Relaxed structures from a DFT study of antisite disorder in Al2Lu (Fd-3m); long-range order parameter 0.76, where 1 is ordered and 0 random

They can include metastable forms, forms that only their symmetry keeps from distorting, and reference structures, such as a clean host or a free molecule. Many lattices were held, and may come from another functional. Learned potentials proposed many of the starting structures, and made any amorphous part.

A periodic cell (136 Al and 68 Lu atoms), relaxed in PBEsol with the lattice free:
204
Lattice="3.94 -11.6747 7.7713 -11.6692 -7.7212 -3.8684 7.8013 -7.7583 -15.4653" pbc="T T T"
Lu -1.925 -13.505 -17.451
Lu -3.113 -16.518 -16.577
Al -4.895 -14.282 -16.476
Lu 1.071 -12.397 -16.468
Lu 0.015 -15.449 -15.415
Lu 3.908 -11.468 -15.399
Al -1.113 -20.151 -14.525
Al 1.011 -18.365 -14.463
Al 2.944 -16.475 -14.464
Al -2.908 -14.459 -14.477
Al -1.007 -12.553 -14.442
Al 0.964 -10.58 -14.329
Al 5.644 -9.521 -13.613
Lu -2.003 -17.396 -13.478
Lu 1.993 -13.51 -13.477
Lu -5.861 -13.519 -13.421
Lu -0.959 -22.317 -12.739
Al 0.995 -16.455 -12.565
Al 6.685 -14.552 -12.572
Al -2.908 -20.254 -12.49
Al 2.94 -18.401 -12.541
Al -0.962 -14.518 -12.504
Al -2.893 -12.636 -12.5
Al 4.766 -12.63 -12.539
Al 2.959 -10.594 -12.492
Al 1.011 -8.655 -12.535
Lu 0.024 -19.308 -11.556
Lu 0.023 -11.656 -11.554
Lu 3.814 -7.639 -11.622
Lu 3.891 -15.499 -11.504
Lu 7.503 -11.667 -11.533
Lu -3.942 -15.574 -11.383
Lu 6.639 -8.667 -10.668
Al -0.948 -24.207 -10.628
Al 0.998 -22.241 -10.62
Al 2.917 -20.326 -10.634
Al 4.839 -18.441 -10.609
Al 6.782 -16.608 -10.62
Al -0.951 -16.487 -10.637
Al 1.009 -14.541 -10.627
Al -4.819 -12.64 -10.575
Al 2.897 -12.607 -10.608
Al -2.948 -10.636 -10.645
Al -0.95 -8.626 -10.642
Al -2.909 -18.378 -10.537
Al 8.404 -14.38 -10.535
Al 4.781 -10.798 -10.463
Al 6.077 -21.445 -9.863
Lu -2.008 -21.194 -9.655
Lu 9.723 -17.611 -9.628
Lu 1.962 -17.412 -9.626
Lu -1.84 -13.687 -9.555
Lu -5.815 -9.718 -9.627
Lu 2.071 -9.67 -9.633
Al 5.642 -13.599 -9.54
Al 1.039 -20.315 -8.692
Al 8.699 -20.325 -8.684
Al -0.886 -18.386 -8.695
Al 4.84 -16.544 -8.688
Al 2.893 -14.59 -8.671
Al -6.756 -12.63 -8.686
Al -8.719 -10.737 -8.683
Lu -0.933 -10.654 -8.67
Al -2.923 -8.651 -8.687
Al 2.825 -22.265 -8.623
Al 6.793 -18.445 -8.645
Al -2.791 -16.453 -8.626
Al -4.772 -14.528 -8.607
Al 1.044 -12.669 -8.633
Al 6.826 -10.668 -8.614
Al 4.811 -8.764 -8.555
Al 2.902 -6.783 -8.644
Al -4.112 -19.486 -7.906
Lu 3.983 -19.496 -7.768
Lu 7.647 -15.453 -7.775
Lu 0.04 -23.207 -7.696
Lu -3.868 -11.646 -7.673
Lu 0.004 -7.684 -7.719
Lu 3.858 -3.889 -7.711
Al 0.1 -15.673 -7.62
Lu 3.952 -11.703 -7.641
Lu -2.923 -22.113 -6.76
Al 8.705 -18.314 -6.755
Al 2.939 -16.54 -6.759
Al 4.841 -14.586 -6.771
Al 6.777 -12.612 -6.776
Al -6.751 -10.706 -6.815
Al -4.867 -8.722 -6.782
Al -2.895 -6.717 -6.791
Al -0.768 -20.316 -6.672
Al 1.075 -18.465 -6.743
Al -4.695 -16.514 -6.735
Al -2.862 -14.53 -6.663
Al 2.902 -8.72 -6.714
Al 4.846 -6.774 -6.721
Al 6.871 -20.279 -6.639
Al -0.92 -12.627 -6.646
Al 1.053 -10.734 -6.644
Lu -1.89 -17.521 -5.9
Al -9.854 -9.545 -5.945
Lu 5.771 -17.426 -5.782
Lu 1.974 -13.693 -5.755
Lu -5.758 -13.601 -5.77
Lu 1.999 -5.863 -5.751
Lu 2.052 -21.352 -5.712
Al 5.996 -9.97 -5.714
Lu -2.035 -9.589 -5.682
Al 1.032 -16.55 -4.857
Al 6.709 -14.596 -4.884
Al 4.816 -12.673 -4.865
Al -4.868 -10.679 -4.873
Al -0.94 -6.742 -4.875
Al -2.851 -4.78 -4.915
Al -4.723 -18.464 -4.793
Al 2.981 -18.465 -4.815
Al -6.503 -16.533 -4.791
Al 8.717 -16.456 -4.85
Al -0.873 -14.556 -4.818
Al -2.88 -12.571 -4.78
Al 2.934 -10.715 -4.776
Al -6.759 -8.7 -4.816
Al 0.93 -8.739 -4.837
Al -0.865 -22.351 -4.748
Al -2.708 -20.338 -4.62
Al 3.831 -15.532 -3.998
Lu -7.765 -11.514 -4.028
Lu 4.093 -7.976 -3.91
Al -3.919 -7.712 -3.872
Lu 0.07 -3.872 -3.877
Lu 0.113 -19.339 -3.838
Lu -3.574 -15.492 -3.778
Lu 0.037 -11.634 -3.732
Al 5.041 -10.753 -2.951
Al 0.95 -6.781 -2.968
Al -4.767 -4.895 -3.031
Al -0.817 -16.546 -2.884
Al -6.432 -14.688 -2.941
Al 1.066 -14.592 -2.906
Al -4.759 -12.565 -2.913
Al 2.944 -12.611 -2.868
Al -2.912 -10.63 -2.92
Al -1.032 -8.706 -2.922
Al -8.685 -8.63 -2.905
Al -6.773 -6.751 -2.91
Al 3.013 -5.024 -2.892
Al -4.757 -20.407 -2.849
Al -2.774 -18.447 -2.834
Al 4.951 -18.414 -2.837
Al 6.82 -16.505 -2.848
Al 1.877 -9.558 -2.281
Lu 2.114 -17.362 -1.978
Lu 5.787 -13.607 -2.022
Lu -5.741 -9.633 -2.007
Lu -2.062 -5.847 -2.019
Al -1.795 -13.58 -1.926
Lu -5.508 -17.55 -1.834
Al 0.896 -12.778 -0.974
Lu -6.811 -12.679 -0.962
Al -1.107 -10.781 -0.994
Al -8.7 -10.558 -0.986
Al -2.969 -8.723 -0.956
Al 0.984 -4.95 -0.972
Al -0.861 -18.463 -0.93
Al -2.773 -16.515 -0.896
Al 4.938 -16.535 -0.884
Al -4.652 -14.584 -0.917
Al 2.991 -14.547 -0.931
Al -4.879 -6.78 -0.927
Lu 2.867 -7.12 -0.82
Lu -0.92 -2.805 -0.832
Lu 4.072 -11.682 -0.107
Lu -0.227 -7.696 -0.109
Lu -7.504 -15.654 0.032
Lu 0.052 -15.546 -0.026
Lu -3.803 -11.684 -0.032
Lu -3.832 -19.555 0.142
Lu 1.173 -10.484 0.599
Al 1.238 -2.999 0.862
Al -6.661 -18.473 0.967
Al -4.675 -16.577 1.012
Al 3.009 -16.49 0.965
Al 4.952 -14.582 0.996
Al -0.883 -12.593 1.047
Al -3.007 -6.785 0.996
Al -1.071 -4.892 1.015
Al -2.787 -14.601 1.055
Al 3.491 -8.924 1.225
Lu 2.036 -13.58 1.939
Lu -1.814 -17.533 1.979
Lu -5.649 -13.601 1.973
Lu -1.979 -9.732 1.964
Lu 1.771 -5.67 2.024
Al -4.752 -18.429 2.942
Al -6.661 -16.51 2.926
Al -0.842 -14.57 2.881
Al 4.975 -12.663 2.905
Al -2.89 -12.614 2.918
Al 3.037 -10.793 2.921
Lu 1.096 -8.625 2.925
Lu -7.678 -19.301 3.818
Lu -3.768 -15.442 3.913
Lu -0.084 -11.712 3.95
Al 1.055 -14.573 4.837
Al 2.954 -12.621 4.815

A periodic cell (136 Al and 68 Lu atoms), relaxed in PBEsol with the lattice free:
204
Lattice="7.7083 -11.6903 3.8418 -15.4708 -3.8806 3.9983 0.11 -7.7937 -15.5868" pbc="T T T"
Lu -1.797 -9.727 -13.632
Al -2.76 -12.582 -12.604
Al -4.709 -10.641 -12.585
Al 1.05 -8.776 -12.627
Al -0.851 -6.823 -12.64
Al 4.149 -15.529 -11.895
Lu 0.133 -11.646 -11.654
Lu -3.694 -7.805 -11.707
Lu -3.712 -15.422 -11.526
Lu -7.621 -11.669 -11.518
Al 5.055 -18.547 -10.802
Al -0.873 -16.379 -10.825
Al 1.091 -14.587 -10.718
Al 2.969 -12.582 -10.737
Al -2.759 -10.705 -10.66
Al -0.876 -8.769 -10.701
Al -6.64 -14.61 -10.604
Al -12.512 -12.65 -10.556
Al -4.706 -12.629 -10.617
Al -8.723 -8.83 -10.638
Al -10.62 -10.757 -10.526
Lu -2.47 -18.635 -10.337
Al 2.476 -17.677 -10.177
Lu -1.804 -13.575 -9.662
Lu -1.848 -5.883 -9.74
Lu -9.572 -13.62 -9.609
Lu -5.671 -9.784 -9.644
Lu 1.951 -9.649 -9.63
Lu -5.728 -17.492 -9.51
Al 3.121 -14.506 -8.966
Lu 0.964 -20.167 -8.862
Al 1.032 -12.685 -8.856
Al 4.911 -16.596 -8.84
Al -2.807 -8.79 -8.769
Al -4.633 -6.813 -8.779
Al -8.608 -18.487 -8.669
Al -10.532 -16.514 -8.694
Al -12.474 -14.586 -8.669
Al -6.692 -12.646 -8.684
Al -8.645 -10.728 -8.664
Al -0.836 -10.662 -8.692
Al -10.547 -8.767 -8.661
Al -6.729 -20.457 -8.644
Al -2.784 -16.437 -8.633
Al -4.748 -14.563 -8.649
Al -0.328 -17.657 -8.546
Al 0.126 -7.468 -8.169
Lu 3.981 -11.736 -7.884
Lu -3.768 -11.656 -7.763
Lu -7.663 -15.559 -7.712
Lu -11.551 -11.708 -7.674
Lu -3.846 -19.512 -7.599
Al -0.197 -15.154 -7.602
Lu -7.676 -7.798 -7.569
Lu 2.406 -16.683 -7.308
Al 4.777 -14.715 -6.879
Al 1.271 -11.026 -6.914
Al -10.561 -14.581 -6.753
Al -8.639 -12.65 -6.75
Al -0.953 -12.569 -6.779
Al -6.699 -10.707 -6.787
Al -12.468 -8.78 -6.754
Al -4.746 -8.785 -6.841
Al 3.038 -8.819 -6.825
Al -2.693 -6.933 -6.788
Al -0.967 -4.884 -6.827
Al -8.618 -20.43 -6.683
Al -6.699 -18.501 -6.718
Al -4.761 -16.508 -6.692
Al -2.889 -14.548 -6.731
Al -14.403 -10.675 -6.742
Al 0.897 -18.818 -6.385
Al -5.484 -6.037 -6.079
Lu -9.598 -17.574 -5.893
Lu 1.864 -13.754 -5.895
Lu -1.836 -17.471 -5.818
Lu -5.752 -13.616 -5.788
Lu -9.625 -9.744 -5.798
Lu -5.76 -21.414 -5.74
Al -2.275 -10.057 -5.697
Lu 0.396 -8.775 -5.489
Al 6.743 -14.711 -4.969
Al 4.784 -12.763 -5.022
Al -4.851 -10.734 -4.865
Al 2.837 -10.658 -4.877
Al -2.91 -4.776 -4.913
Al -4.757 -18.509 -4.827
Al -6.744 -16.553 -4.831
Al -8.655 -14.62 -4.835
Al -0.965 -14.615 -4.824
Al -10.587 -12.676 -4.793
Al -2.904 -12.689 -4.812
Al -12.463 -10.691 -4.831
Al -6.759 -8.816 -4.847
Al -14.447 -8.715 -4.815
Al -8.729 -6.879 -4.833
Al 1.049 -16.665 -4.709
Al -1.065 -6.54 -4.629
Lu -3.833 -7.774 -4.03
Lu 3.894 -15.671 -3.939
Lu -7.733 -11.717 -3.86
Lu -0.161 -11.676 -3.935
Lu -11.635 -7.796 -3.891
Lu 0.049 -3.863 -3.885
Lu -7.595 -19.4 -3.777
Lu -3.831 -15.602 -3.771
Al 2.896 -12.763 -3.079
Al -6.744 -6.796 -3.075
Al -8.7 -16.627 -2.954
Al 1.059 -14.692 -3.018
Al -6.753 -14.609 -2.96
Al -4.838 -12.705 -2.989
Lu 4.957 -10.776 -2.969
Al -2.917 -10.677 -2.964
Al 1.008 -6.875 -3.01
Al -2.852 -18.526 -2.938
Al -0.971 -16.629 -2.935
Al -10.579 -10.742 -2.861
Al -8.689 -8.8 -2.911
Al -0.962 -8.682 -2.903
Al -4.758 -4.834 -2.943
Al -2.842 -2.884 -2.915
Al -1.719 -13.968 -2.123
Lu -9.569 -5.807 -2.072
Al -5.608 -17.586 -1.987
Lu 5.905 -13.643 -2.008
Lu -13.587 -9.823 -2
Lu -5.734 -9.772 -2.045
Lu 1.895 -9.664 -1.978
Lu -9.503 -13.727 -1.895
Lu -1.929 -5.75 -1.896
Al -6.803 -4.662 -1.184
Al -2.919 -16.636 -0.985
Al -4.907 -14.78 -1.031
Al 2.958 -14.598 -1.008
Al -6.685 -12.692 -1.039
Lu 0.85 -12.703 -1.039
Al -0.958 -10.538 -0.979
Al -10.656 -8.858 -0.988
Al -2.89 -8.776 -0.985
Al -12.617 -6.943 -1.025
Al 2.874 -6.783 -0.974
Al 0.968 -4.871 -0.971
Al -8.625 -10.745 -0.947
Lu -4.949 -6.783 -0.919
Al -0.935 -2.903 -0.937
Al -7.797 -15.96 -0.254
Lu -3.623 -11.986 -0.332
Lu -11.594 -11.669 0.026
Lu -7.768 -7.906 0.039
Lu 0.007 -7.703 0.039
Lu -3.826 -3.848 0.023
Al -0.205 -15.365 0.051
Lu 3.978 -11.581 0.104
Al -4.886 -16.671 0.924
Al -2.973 -14.718 0.913
Al -6.658 -2.832 0.928
Al -6.819 -18.591 1.019
Al 6.824 -12.725 0.957
Al 1.004 -10.621 0.972
Al -12.638 -8.836 0.998
Al 2.905 -8.676 0.97
Lu -10.686 -6.823 1.033
Lu -8.606 -4.867 1.042
Al -0.923 -4.808 1.023
Al 0.975 -2.913 0.996
Al -8.673 -12.529 1.127
Al -0.984 -12.536 1.095
Lu -6.451 -10.805 1.071
Al -2.858 -6.732 1.056
Al -4.751 -8.592 1.253
Lu -6.088 -13.992 1.738
Lu 1.968 -13.594 1.834
Lu -1.945 -9.671 1.971
Al 5.762 -9.6 2.041
Lu 2.015 -5.866 2.011
Lu -9.642 -9.764 2.096
Lu -13.587 -5.799 2.12
Lu -5.743 -5.76 2.148
Lu -3.196 -12.64 2.82
Al 3.007 -10.67 2.841
Al -0.996 -14.513 2.89
Al 4.844 -12.694 2.893
Al 1.023 -8.675 2.906
Al -0.918 -6.708 2.922
Al -6.768 -16.643 3.001
Al -10.677 -12.596 3.033
Al -6.785 -8.773 3.098
Al -8.686 -6.844 3.113
Al -10.695 -4.861 3.126
Al -8.732 -14.568 3.21
Al -4.758 -10.379 3.36
Lu 7.649 -11.626 3.82
Lu 0.158 -11.505 3.81
Lu -3.991 -15.597 3.852
Lu -7.782 -11.772 4.101
Lu -11.643 -7.799 4.051
Al 2.973 -12.688 4.777
Al -6.745 -14.635 4.933
Al -10.636 -10.65 4.923
Al -8.691 -8.74 5.025
Al -4.902 -12.636 5.103
Lu -2.075 -13.822 5.955
Al -4.959 -14.613 6.988

A periodic cell (136 Al and 68 Lu atoms), relaxed in PBEsol with the lattice free:
204
Lattice="0.0351 15.5609 -0.0117 3.86 -3.8697 -15.4938 -15.5587 -3.9224 -3.8902" pbc="T T T"
Lu -11.69 0.099 -19.31
Al -11.649 7.636 -19.323
Al -10.734 -2.906 -18.466
Lu -8.792 -0.742 -18.319
Al -10.69 4.829 -18.345
Al -8.684 6.7 -18.294
Lu -9.793 -5.908 -17.421
Lu -5.819 -1.773 -17.396
Lu -5.79 5.763 -17.395
Al -9.789 1.909 -17.17
Al -8.796 -2.976 -16.511
Al -4.736 1.004 -16.495
Al -6.651 2.943 -16.505
Al -8.66 4.773 -16.465
Al -1.023 4.896 -16.519
Al -2.92 6.805 -16.476
Al -6.88 -4.925 -16.369
Al -0.993 -2.91 -16.442
Al -10.865 -1.086 -16.433
Al -2.915 -1.005 -16.401
Al -4.884 8.689 -16.409
Al -10.614 6.713 -16.344
Al -7.574 0.314 -15.744
Lu -0.078 0.03 -15.594
Lu -3.752 3.802 -15.625
Lu -11.702 -3.914 -15.526
Lu -3.902 -3.846 -15.456
Lu -11.507 3.865 -15.461
Lu -0.008 7.887 -15.502
Lu -7.863 7.624 -15.326
Al -8.781 -4.831 -14.556
Al -8.683 2.801 -14.607
Al -6.723 4.793 -14.571
Al -4.836 6.775 -14.56
Al -10.681 8.795 -14.556
Al -6.804 -2.937 -14.529
Al -12.663 -1.005 -14.525
Al -4.857 -1.004 -14.51
Al 2.905 -0.814 -14.545
Al -10.75 0.943 -14.534
Al -2.928 0.919 -14.489
Al -1.019 2.849 -14.547
Lu 0.925 4.896 -14.506
Al -12.586 6.767 -14.547
Al 2.936 6.927 -14.487
Al -2.905 8.738 -14.497
Al -1.02 10.663 -14.531
Lu 1.051 -2.96 -14.444
Lu -9.646 -1.877 -13.708
Lu -5.88 1.859 -13.696
Lu -5.798 9.716 -13.565
Lu 1.866 1.999 -13.542
Al -9.816 5.762 -13.485
Lu -1.972 5.868 -13.532
Lu 2.054 9.759 -13.481
Lu -1.901 -1.987 -13.374
Al -10.742 -4.831 -12.653
Al -8.716 0.922 -12.659
Al -10.716 2.773 -12.673
Al -2.994 2.864 -12.711
Al -12.707 4.754 -12.677
Al -4.872 4.784 -12.679
Al -12.659 -2.96 -12.644
Al -4.912 -2.932 -12.608
Al -6.791 -1.005 -12.581
Al 0.991 -0.824 -12.6
Al -1.008 0.979 -12.597
Al -6.606 6.864 -12.627
Al -0.964 8.781 -12.587
Al -8.659 8.921 -12.631
Al -2.96 10.702 -12.597
Al 3.035 -2.84 -12.522
Al 2.946 4.926 -12.52
Al 1.042 6.927 -12.539
Lu -7.75 3.813 -11.775
Lu -11.611 -0.083 -11.652
Lu -11.658 7.845 -11.748
Lu -7.814 -3.823 -11.637
Lu -3.933 0.094 -11.572
Lu -3.788 7.9 -11.556
Al 0.145 11.417 -11.613
Lu -0.08 3.789 -11.525
Al -12.679 2.846 -10.754
Lu -8.702 6.808 -10.788
Al -12.664 -4.858 -10.698
Al -10.727 -2.942 -10.723
Al -3.184 -2.738 -10.69
Al -8.77 -1.021 -10.742
Al -6.803 0.947 -10.712
Al 0.988 1.003 -10.676
Al -4.993 2.841 -10.743
Lu -10.667 4.805 -10.706
Al 1.032 8.74 -10.67
Al -6.714 8.819 -10.679
Al -4.875 10.719 -10.667
Al -1.1 -0.742 -10.606
Lu -2.938 4.752 -10.598
Al -0.993 6.899 -10.637
Al -1.919 9.816 -9.958
Lu 1.879 -1.961 -9.81
Lu -13.641 -2.025 -9.699
Lu -9.558 1.827 -9.661
Lu -5.791 5.845 -9.666
Lu 1.885 5.822 -9.716
Lu -13.581 5.912 -9.692
Lu -9.724 9.763 -9.742
Lu -5.971 -1.879 -9.596
Al -1.961 1.963 -9.59
Lu -0.98 12.495 -8.97
Al -8.788 -2.981 -8.791
Al -10.679 -1.007 -8.822
Al -12.43 1.012 -8.771
Al -3.008 -0.975 -8.667
Al -4.944 0.921 -8.672
Al -6.772 2.875 -8.69
Al 0.976 2.876 -8.689
Al -8.655 4.824 -8.675
Al -10.688 6.889 -8.711
Al -2.949 6.854 -8.679
Al -12.626 8.828 -8.743
Al -4.87 8.759 -8.671
Al -6.773 10.695 -8.716
Al 1.133 10.656 -8.664
Al -0.943 4.963 -8.634
Lu -11.664 -3.88 -7.797
Lu -0.069 0.032 -7.801
Lu -11.576 3.831 -7.758
Lu -0.104 7.93 -7.815
Lu -3.869 11.568 -7.802
Al -7.644 0.163 -7.712
Lu -3.94 3.759 -7.707
Lu -7.722 7.804 -7.727
Al -14.639 -2.916 -6.893
Al -12.579 -0.963 -6.887
Al -10.645 0.975 -6.865
Al -1.111 2.79 -6.856
Al -6.782 -2.995 -6.793
Al -8.729 2.894 -6.786
Al -6.773 4.835 -6.761
Al -12.59 6.927 -6.795
Al -10.673 8.749 -6.794
Al -8.732 10.691 -6.819
Al 0.988 12.687 -6.819
Al -4.926 -1.03 -6.744
Al -3.045 0.912 -6.722
Lu -14.557 4.877 -6.712
Al -4.872 6.784 -6.738
Al -2.965 8.684 -6.676
Al -0.967 10.705 -6.735
Lu 0.914 4.744 -6.59
Lu -9.598 -1.842 -6.055
Lu -13.74 1.818 -6.029
Lu -2.006 -1.979 -5.867
Lu -9.562 5.839 -5.787
Lu -1.992 5.784 -5.789
Lu -13.67 9.729 -5.766
Lu -5.803 9.702 -5.81
Lu -5.929 1.978 -5.749
Al -14.636 -0.895 -4.984
Al -6.791 -1.013 -4.884
Al 0.932 -0.959 -4.865
Al -1.054 0.895 -4.869
Al -8.734 0.996 -4.908
Al -10.655 2.904 -4.91
Al -12.388 4.989 -4.939
Al -6.772 6.829 -4.857
Al 1.041 6.942 -4.88
Al -8.745 8.752 -4.88
Al -1.01 8.768 -4.86
Al -4.834 12.589 -4.878
Lu -12.712 -2.926 -4.83
Al -2.99 2.828 -4.839
Al -4.84 4.827 -4.839
Al -14.572 6.935 -4.827
Al -10.661 10.625 -4.846
Al -2.94 10.674 -4.848
Lu -11.69 0.108 -3.966
Al -0.291 3.636 -3.996
Lu -7.772 11.623 -3.953
Lu -3.95 -0.042 -3.866
Lu -0.026 11.77 -3.886
Al -7.686 4.011 -3.838
Lu -11.646 7.7 -3.813
Lu -3.978 7.662 -3.793
Al -1.03 -0.997 -2.967
Al -10.416 4.887 -3.028
Al -6.79 8.799 -2.966
Lu -8.828 -1.021 -2.947
Al -6.787 0.975 -2.859
Al -4.877 2.868 -2.903
Al -2.901 4.825 -2.921
Al -1.029 6.797 -2.932
Al -8.673 6.852 -2.947
Al -4.864 10.697 -2.94
Al -2.918 12.638 -2.931
Al -10.715 12.457 -2.746
Al -5.866 5.689 -2.084
Lu -1.844 1.912 -1.957
Lu -1.964 9.789 -1.935
Lu -5.834 13.513 -1.941
Al -2.958 14.534 -1.051
Al -1.002 4.883 -1
Al -2.947 6.759 -0.998
Al -0.957 12.723 -0.965
